Relaxed structures from a DFT study of Sb on Ga's site in InGaZnO4 (P2/m)

They can include metastable forms and reference structures, such as a clean host or a free molecule. Learned potentials proposed many of the starting structures, and made any amorphous part.

A periodic cell (Ga23In24O96SbZn24), relaxed in r2SCAN:
168
Lattice="-9.5138 3.2959 -8.5977 -2.0024 -9.8877 8.5977 -7.7605 6.5918 8.5977" pbc="T T T"
O -11.474 4.968 -5.385
O -8.651 3.296 -5.301
In -7.643 1.646 -4.308
In -10.508 -0.021 -4.183
In -10.509 3.32 -4.19
O -6.652 -0.002 -3.287
O -12.431 3.325 -3.247
O -9.547 -1.669 -3.139
O -9.535 1.649 -3.128
Zn -12.455 0.021 -1.273
Zn -6.663 -0.011 -1.307
Ga -3.827 1.667 -1.252
Zn -12.45 3.308 -1.273
Zn -6.709 3.289 -1.324
Zn -12.461 6.602 -1.306
Ga -9.549 -1.653 -1.196
Ga -9.542 1.643 -1.19
Ga -9.565 4.949 -1.209
Ga -15.33 8.239 -1.241
O -10.48 -3.293 -1.01
O -10.471 -0.004 -1.028
O -4.678 -0.028 -0.975
O -10.468 3.293 -1.032
O -7.693 -1.648 -0.91
O -7.686 1.628 -0.905
O -13.491 1.667 -0.923
O -13.476 4.955 -0.918
O -9.515 -4.922 0.926
O -9.528 -1.642 0.927
O -0.942 0.374 0.895
O -9.535 1.642 0.917
O -3.789 1.689 0.921
O -15.299 4.922 0.925
O -9.558 4.942 0.925
O -15.319 8.236 0.93
O -6.732 -3.291 1.029
O -12.549 -3.188 1.023
O -3.605 -1.649 0.997
O -12.54 0.039 1.024
O -6.74 -0.009 1.044
O -12.536 3.304 1.028
O -6.796 3.287 1.044
O -12.549 6.598 1.037
Ga -7.669 -4.928 1.22
Ga -7.669 -1.652 1.222
Sb -1.601 -1.65 1.241
Ga -13.485 -1.579 1.229
Ga -7.68 1.628 1.235
Ga -13.476 1.671 1.222
Ga -13.457 4.949 1.216
Zn -10.537 -6.559 1.309
Zn -10.57 -3.291 1.294
Zn -4.74 -3.295 1.308
Zn -10.562 -0.001 1.315
Zn -4.745 -0.004 1.306
Zn -10.56 3.286 1.318
Zn -16.304 6.561 1.318
O -7.703 -4.942 3.16
O -7.7 -1.662 3.157
O -13.484 -1.625 3.172
O -7.712 1.637 3.17
O -13.489 1.658 3.156
O -13.474 4.946 3.16
O -7.715 4.934 3.18
O -13.487 8.243 3.157
O -10.632 -3.297 3.276
O -4.837 -3.289 3.288
O -1.959 -1.646 3.332
O -10.622 0.002 3.287
O -4.833 -0.01 3.286
O -16.381 3.305 3.291
O -10.606 3.287 3.29
O -4.86 3.297 3.289
O -16.406 6.589 3.307
O -10.609 6.589 3.294
In -6.772 -6.593 4.285
In -9.643 -4.943 4.275
In -3.889 -4.948 4.313
In -12.524 -3.274 4.317
In -6.755 -3.3 4.283
In -9.639 -1.657 4.279
In -15.408 -1.637 4.294
In -12.532 0.008 4.29
In -6.753 -0.007 4.27
In -9.645 1.634 4.329
In -15.401 1.658 4.303
In -3.887 1.658 4.316
In -12.524 3.298 4.262
In -6.761 3.287 4.3
In -15.397 4.944 4.304
In -9.63 4.938 4.306
In -12.527 6.594 4.261
In -3.896 -1.646 4.364
O -8.675 -6.589 5.294
O -2.898 -6.582 5.311
O -14.428 -3.273 5.316
O -8.663 -3.307 5.287
O -14.431 0.01 5.306
O -8.647 -0.033 5.28
O -14.407 3.305 5.314
O -8.659 3.28 5.306
O -5.868 -8.252 5.406
O -11.557 -4.918 5.444
O -5.822 -4.946 5.419
O -2.918 -3.314 5.351
O -5.822 -1.652 5.429
O -11.571 -1.638 5.417
O -5.81 1.631 5.419
O -17.319 1.655 5.433
O -11.621 1.66 5.399
O -11.573 4.943 5.402
Zn -2.946 -6.536 7.291
Zn -8.709 -3.323 7.266
Zn -8.708 -0.065 7.265
Zn -14.468 0 7.283
Ga -11.584 1.625 7.341
Zn -8.686 3.175 7.284
Zn -14.419 3.307 7.293
Ga -11.516 4.942 7.308
Zn -8.681 6.707 7.29
Ga -5.828 -4.936 7.36
Ga -11.576 -1.654 7.36
Ga -5.827 -1.646 7.374
Ga -5.81 1.64 7.363
Ga -17.307 1.658 7.376
O -4.006 -8.149 7.534
O -18.208 0.01 7.549
O -9.762 1.547 7.519
O -6.7 3.29 7.538
O -6.748 -6.579 7.562
O -12.492 -3.298 7.567
O -6.743 -3.292 7.562
O -12.501 -0.013 7.558
O -6.738 0 7.568
O -12.433 3.318 7.619
O -9.661 4.942 7.6
O -9.721 -4.961 7.68
O -3.989 -4.903 7.674
O -9.736 -1.699 7.656
O -15.484 -1.642 7.678
O -15.453 1.668 7.671
O -5.816 -4.927 9.525
O -11.566 -1.661 9.518
O -5.809 -1.648 9.515
O -11.546 1.603 9.52
O -8.703 2.916 9.485
O -8.8 -3.333 9.64
O -8.8 -0.112 9.628
O -14.551 0 9.626
Ga -9.714 -4.968 9.838
Ga -9.729 -1.719 9.846
Ga -15.474 -1.643 9.812
Ga -3.977 -8.065 9.891
Zn -6.837 -6.571 9.905
Zn -12.583 -3.3 9.914
Zn -6.834 -3.286 9.909
Zn -12.59 -0.025 9.912
Zn -6.83 0 9.903
Ga -9.734 1.471 9.896
O -9.73 -1.664 11.787
O -9.714 1.637 11.811
O -6.87 -3.281 11.887
O -12.62 -0.009 11.895
In -8.766 -3.298 12.906
In -11.654 -1.649 12.937
In -8.763 -0.015 12.913
O -10.664 -3.299 13.914
O -7.813 -4.945 14.013
